Relaxed structures from a DFT study of SiClF3 adsorbed on Si-terminated tetragonal MoSi2(112)

They can include metastable forms and reference structures, such as a clean host or a free molecule. Learned potentials proposed many of the starting structures, and made any amorphous part.

A slab (ClF3Mo24Si61), relaxed in rev-vdW-DF2 with the first 48 atoms held:
89
Lattice="12.8556 0 0 -3.222 9.6417 0 0 0 27.5" pbc="T T F"
Si 3.178 3.18 6
Si 9.606 3.18 6
Si -0.039 6.394 6
Si 6.389 6.394 6
Si 3.172 9.608 6
Si 9.6 9.608 6
Si 5.609 2.397 6.673
Si 12.036 2.397 6.673
Si 2.392 5.611 6.673
Si 8.82 5.611 6.673
Si -0.825 8.825 6.673
Si 5.603 8.825 6.673
Mo 1.581 1.583 7.321
Mo 8.009 1.583 7.321
Mo 4.793 4.797 7.321
Mo 11.22 4.797 7.321
Mo 1.576 8.011 7.321
Mo 8.004 8.011 7.321
Si 3.982 0.769 7.968
Si 10.41 0.769 7.968
Si 0.765 3.983 7.968
Si 7.193 3.983 7.968
Si 3.977 7.197 7.968
Si 10.404 7.197 7.968
Si 3.196 3.199 8.641
Si 9.624 3.199 8.641
Si -0.02 6.413 8.641
Si 6.407 6.413 8.641
Si 3.191 9.627 8.641
Si 9.619 9.627 8.641
Mo 5.597 2.385 9.289
Mo 12.024 2.385 9.289
Mo 2.38 5.599 9.289
Mo 8.808 5.599 9.289
Mo -0.836 8.813 9.289
Mo 5.591 8.813 9.289
Si 1.57 1.571 9.937
Si 7.997 1.571 9.937
Si 4.781 4.785 9.937
Si 11.209 4.785 9.937
Si 1.564 7.999 9.937
Si 7.992 7.999 9.937
Si 4 0.787 10.609
Si 10.428 0.787 10.609
Si 0.784 4.001 10.609
Si 7.212 4.001 10.609
Si 3.995 7.215 10.609
Si 10.423 7.215 10.609
Mo 3.189 3.189 11.262
Mo 9.617 3.19 11.262
Mo -0.028 6.403 11.261
Mo 6.4 6.403 11.262
Mo 3.183 9.617 11.259
Mo 9.611 9.617 11.262
Si 2.391 5.619 11.848
Si 5.609 2.404 11.85
Si 12.037 2.404 11.851
Si 8.82 5.618 11.851
Si -0.824 8.832 11.851
Si 5.603 8.832 11.851
Si 1.592 1.57 12.73
Si 8.021 1.572 12.73
Si 4.804 4.785 12.729
Si 11.231 4.785 12.731
Si 1.585 7.997 12.733
Si 8.014 7.999 12.73
Mo 4.026 0.808 13.167
Mo 10.453 0.809 13.167
Mo 0.809 4.023 13.167
Mo 7.236 4.023 13.167
Mo -2.408 7.237 13.168
Mo 4.019 7.237 13.167
Si 3.223 3.147 13.86
Si 9.65 3.152 13.86
Si 0.006 6.364 13.859
Si 6.432 6.364 13.861
Si 3.217 9.581 13.851
Si 9.644 9.579 13.86
Si -0.606 2.304 14.327
Si 5.828 2.299 14.326
Si 2.614 5.509 14.321
Si 9.032 5.518 14.327
Si -0.607 8.728 14.327
Si 5.822 8.728 14.328
F 1.571 7.553 17.11
F 3.07 9.636 17.219
F 4.103 7.302 17.485
Si 2.838 8.188 17.808
Cl 2.55 8.293 19.797

A slab (ClF3Mo24Si61), relaxed in rev-vdW-DF2 with the first 48 atoms held:
89
Lattice="12.8556 0 0 -3.222 9.6417 0 0 0 27.5" pbc="T T F"
Si 3.178 3.18 6
Si 9.606 3.18 6
Si -0.039 6.394 6
Si 6.389 6.394 6
Si 3.172 9.608 6
Si 9.6 9.608 6
Si 5.609 2.397 6.673
Si 12.036 2.397 6.673
Si 2.392 5.611 6.673
Si 8.82 5.611 6.673
Si -0.825 8.825 6.673
Si 5.603 8.825 6.673
Mo 1.581 1.583 7.321
Mo 8.009 1.583 7.321
Mo 4.793 4.797 7.321
Mo 11.22 4.797 7.321
Mo 1.576 8.011 7.321
Mo 8.004 8.011 7.321
Si 3.982 0.769 7.968
Si 10.41 0.769 7.968
Si 0.765 3.983 7.968
Si 7.193 3.983 7.968
Si 3.977 7.197 7.968
Si 10.404 7.197 7.968
Si 3.196 3.199 8.641
Si 9.624 3.199 8.641
Si -0.02 6.413 8.641
Si 6.407 6.413 8.641
Si 3.191 9.627 8.641
Si 9.619 9.627 8.641
Mo 5.597 2.385 9.289
Mo 12.024 2.385 9.289
Mo 2.38 5.599 9.289
Mo 8.808 5.599 9.289
Mo -0.836 8.813 9.289
Mo 5.591 8.813 9.289
Si 1.57 1.571 9.937
Si 7.997 1.571 9.937
Si 4.781 4.785 9.937
Si 11.209 4.785 9.937
Si 1.564 7.999 9.937
Si 7.992 7.999 9.937
Si 4 0.787 10.609
Si 10.428 0.787 10.609
Si 0.784 4.001 10.609
Si 7.212 4.001 10.609
Si 3.995 7.215 10.609
Si 10.423 7.215 10.609
Mo 3.188 3.189 11.262
Mo 9.617 3.189 11.263
Mo -0.028 6.403 11.262
Mo 6.4 6.404 11.261
Mo 3.183 9.617 11.262
Mo 9.611 9.617 11.262
Si 5.607 2.406 11.845
Si 8.82 5.619 11.847
Si 12.037 2.403 11.851
Si 2.393 5.617 11.851
Si -0.825 8.832 11.85
Si 5.603 8.831 11.852
Si 1.592 1.572 12.732
Si 8.021 1.57 12.727
Si 4.801 4.785 12.736
Si 11.232 4.785 12.729
Si 1.586 7.999 12.729
Si 8.014 8.001 12.729
Mo 4.024 0.808 13.167
Mo 10.452 0.808 13.168
Mo 0.807 4.023 13.167
Mo 7.236 4.022 13.164
Mo -2.408 7.237 13.167
Mo 4.019 7.236 13.167
Si 9.647 3.15 13.862
Si 3.222 3.155 13.862
Si 0.004 6.367 13.86
Si 6.435 6.365 13.857
Si 3.216 9.576 13.861
Si 9.644 9.581 13.86
Si -0.611 2.307 14.328
Si 5.827 2.297 14.311
Si 2.592 5.526 14.328
Si 9.035 5.515 14.319
Si -0.615 8.735 14.327
Si 5.815 8.73 14.332
Cl 5.173 5.243 17.213
F 7.993 4.331 17.379
F 6.214 2.503 17.674
Si 6.568 4.011 17.983
F 6.648 4.188 19.549

A slab (ClF3Mo24Si61), relaxed in rev-vdW-DF2 with the first 48 atoms held:
89
Lattice="12.8556 0 0 -3.222 9.6417 0 0 0 27.5" pbc="T T F"
Si 3.178 3.18 6
Si 9.606 3.18 6
Si -0.039 6.394 6
Si 6.389 6.394 6
Si 3.172 9.608 6
Si 9.6 9.608 6
Si 5.609 2.397 6.673
Si 12.036 2.397 6.673
Si 2.392 5.611 6.673
Si 8.82 5.611 6.673
Si -0.825 8.825 6.673
Si 5.603 8.825 6.673
Mo 1.581 1.583 7.321
Mo 8.009 1.583 7.321
Mo 4.793 4.797 7.321
Mo 11.22 4.797 7.321
Mo 1.576 8.011 7.321
Mo 8.004 8.011 7.321
Si 3.982 0.769 7.968
Si 10.41 0.769 7.968
Si 0.765 3.983 7.968
Si 7.193 3.983 7.968
Si 3.977 7.197 7.968
Si 10.404 7.197 7.968
Si 3.196 3.199 8.641
Si 9.624 3.199 8.641
Si -0.02 6.413 8.641
Si 6.407 6.413 8.641
Si 3.191 9.627 8.641
Si 9.619 9.627 8.641
Mo 5.597 2.385 9.289
Mo 12.024 2.385 9.289
Mo 2.38 5.599 9.289
Mo 8.808 5.599 9.289
Mo -0.836 8.813 9.289
Mo 5.591 8.813 9.289
Si 1.57 1.571 9.937
Si 7.997 1.571 9.937
Si 4.781 4.785 9.937
Si 11.209 4.785 9.937
Si 1.564 7.999 9.937
Si 7.992 7.999 9.937
Si 4 0.787 10.609
Si 10.428 0.787 10.609
Si 0.784 4.001 10.609
Si 7.212 4.001 10.609
Si 3.995 7.215 10.609
Si 10.423 7.215 10.609
Mo 3.189 3.189 11.262
Mo 9.617 3.189 11.263
Mo -0.028 6.403 11.262
Mo 6.4 6.403 11.26
Mo 3.183 9.617 11.262
Mo 9.611 9.617 11.262
Si 5.607 2.405 11.846
Si 8.82 5.618 11.849
Si 12.037 2.403 11.851
Si 2.392 5.617 11.852
Si -0.825 8.831 11.85
Si 5.603 8.831 11.852
Si 1.592 1.571 12.731
Si 8.022 1.57 12.727
Si 4.802 4.785 12.732
Si 11.232 4.785 12.73
Si 1.586 7.998 12.73
Si 8.015 8 12.728
Mo 4.025 0.808 13.166
Mo 10.452 0.808 13.168
Mo 0.808 4.022 13.167
Mo 7.236 4.023 13.165
Mo -2.408 7.237 13.167
Mo 4.02 7.236 13.166
Si 3.222 3.149 13.862
Si 9.648 3.15 13.862
Si 0.006 6.365 13.86
Si 6.434 6.364 13.855
Si 3.217 9.573 13.861
Si 9.644 9.58 13.86
Si -0.608 2.305 14.328
Si 5.833 2.291 14.313
Si 2.608 5.516 14.33
Si 9.038 5.514 14.323
Si -0.611 8.732 14.327
Si 5.822 8.724 14.33
F 5.652 5.633 17.008
F 7.725 4.148 17.352
F 5.368 3.144 17.573
Si 6.249 4.428 17.837
Cl 6.245 4.875 19.8

A slab (ClF3Mo24Si61), relaxed in rev-vdW-DF2 with the first 48 atoms held:
89
Lattice="12.8556 0 0 -3.222 9.6417 0 0 0 27.5" pbc="T T F"
Si 3.178 3.18 6
Si 9.606 3.18 6
Si -0.039 6.394 6
Si 6.389 6.394 6
Si 3.172 9.608 6
Si 9.6 9.608 6
Si 5.609 2.397 6.673
Si 12.036 2.397 6.673
Si 2.392 5.611 6.673
Si 8.82 5.611 6.673
Si -0.825 8.825 6.673
Si 5.603 8.825 6.673
Mo 1.581 1.583 7.321
Mo 8.009 1.583 7.321
Mo 4.793 4.797 7.321
Mo 11.22 4.797 7.321
Mo 1.576 8.011 7.321
Mo 8.004 8.011 7.321
Si 3.982 0.769 7.968
Si 10.41 0.769 7.968
Si 0.765 3.983 7.968
Si 7.193 3.983 7.968
Si 3.977 7.197 7.968
Si 10.404 7.197 7.968
Si 3.196 3.199 8.641
Si 9.624 3.199 8.641
Si -0.02 6.413 8.641
Si 6.407 6.413 8.641
Si 3.191 9.627 8.641
Si 9.619 9.627 8.641
Mo 5.597 2.385 9.289
Mo 12.024 2.385 9.289
Mo 2.38 5.599 9.289
Mo 8.808 5.599 9.289
Mo -0.836 8.813 9.289
Mo 5.591 8.813 9.289
Si 1.57 1.571 9.937
Si 7.997 1.571 9.937
Si 4.781 4.785 9.937
Si 11.209 4.785 9.937
Si 1.564 7.999 9.937
Si 7.992 7.999 9.937
Si 4 0.787 10.609
Si 10.428 0.787 10.609
Si 0.784 4.001 10.609
Si 7.212 4.001 10.609
Si 3.995 7.215 10.609
Si 10.423 7.215 10.609
Mo 3.188 3.19 11.262
Mo 9.616 3.189 11.262
Mo -0.028 6.403 11.263
Mo 6.4 6.403 11.261
Mo 3.184 9.617 11.262
Mo 9.611 9.617 11.262
Si 5.608 2.405 11.847
Si 8.82 5.618 11.85
Si -0.825 8.832 11.844
Si 12.036 2.404 11.851
Si 2.392 5.617 11.852
Si 5.604 8.83 11.852
Si 1.59 1.572 12.73
Si 8.021 1.572 12.728
Si 4.802 4.786 12.732
Si 11.231 4.786 12.732
Si 1.587 7.999 12.733
Si 8.013 8 12.732
Mo 4.024 0.809 13.163
Mo 10.452 0.808 13.168
Mo 0.808 4.022 13.168
Mo 7.236 4.022 13.167
Mo -2.409 7.236 13.166
Mo 4.019 7.236 13.167
Si 3.222 3.151 13.861
Si 9.649 3.154 13.86
Si 0.006 6.367 13.862
Si 6.433 6.369 13.859
Si 3.216 9.581 13.858
Si 9.642 9.581 13.861
Si -0.613 2.309 14.329
Si 5.817 2.307 14.32
Si 2.602 5.519 14.331
Si 9.028 5.522 14.327
Si -0.623 8.739 14.311
Si 5.805 8.739 14.332
Cl 2.046 8.393 17.212
F 4.408 1.586 17.388
F -0.678 9.483 17.664
Si 4.057 0.166 17.983
F 4.226 0.233 19.551

A slab (ClF3Mo24Si61), relaxed in rev-vdW-DF2 with the first 48 atoms held:
89
Lattice="12.8556 0 0 -3.222 9.6417 0 0 0 27.5" pbc="T T F"
Si 3.178 3.18 6
Si 9.606 3.18 6
Si -0.039 6.394 6
Si 6.389 6.394 6
Si 3.172 9.608 6
Si 9.6 9.608 6
Si 5.609 2.397 6.673
Si 12.036 2.397 6.673
Si 2.392 5.611 6.673
Si 8.82 5.611 6.673
Si -0.825 8.825 6.673
Si 5.603 8.825 6.673
Mo 1.581 1.583 7.321
Mo 8.009 1.583 7.321
Mo 4.793 4.797 7.321
Mo 11.22 4.797 7.321
Mo 1.576 8.011 7.321
Mo 8.004 8.011 7.321
Si 3.982 0.769 7.968
Si 10.41 0.769 7.968
Si 0.765 3.983 7.968
Si 7.193 3.983 7.968
Si 3.977 7.197 7.968
Si 10.404 7.197 7.968
Si 3.196 3.199 8.641
Si 9.624 3.199 8.641
Si -0.02 6.413 8.641
Si 6.407 6.413 8.641
Si 3.191 9.627 8.641
Si 9.619 9.627 8.641
Mo 5.597 2.385 9.289
Mo 12.024 2.385 9.289
Mo 2.38 5.599 9.289
Mo 8.808 5.599 9.289
Mo -0.836 8.813 9.289
Mo 5.591 8.813 9.289
Si 1.57 1.571 9.937
Si 7.997 1.571 9.937
Si 4.781 4.785 9.937
Si 11.209 4.785 9.937
Si 1.564 7.999 9.937
Si 7.992 7.999 9.937
Si 4 0.787 10.609
Si 10.428 0.787 10.609
Si 0.784 4.001 10.609
Si 7.212 4.001 10.609
Si 3.995 7.215 10.609
Si 10.423 7.215 10.609
Mo 3.189 3.189 11.262
Mo 9.616 3.189 11.262
Mo -0.028 6.404 11.262
Mo 6.4 6.403 11.262
Mo 3.183 9.617 11.261
Mo 9.611 9.617 11.262
Si 12.036 2.404 11.844
Si 2.392 5.618 11.848
Si 5.603 8.832 11.85
Si 5.609 2.402 11.852
Si 8.82 5.617 11.851
Si -0.825 8.831 11.852
Si 1.592 1.57 12.734
Si 8.018 1.572 12.732
Si 4.804 4.786 12.728
Si 11.229 4.786 12.73
Si 1.586 8 12.731
Si 8.014 7.999 12.732
Mo 4.025 0.808 13.167
Mo 10.452 0.808 13.166
Mo 0.807 4.022 13.164
Mo 7.235 4.022 13.168
Mo -2.409 7.236 13.168
Mo 4.019 7.236 13.167
Si 3.221 3.153 13.859
Si 9.648 3.153 13.861
Si 0.005 6.364 13.861
Si 6.433 6.367 13.86
Si 3.216 9.582 13.859
Si 9.645 9.581 13.862
Si -0.618 2.311 14.311
Si 5.811 2.31 14.332
Si 2.6 5.521 14.321
Si 9.027 5.522 14.329
Si -0.612 8.73 14.33
Si 5.812 8.735 14.327
Cl 2.021 1.833 17.202
F 1.189 4.675 17.389
F -0.691 2.947 17.669
Si 0.827 3.256 17.982
F 1.003 3.318 19.549
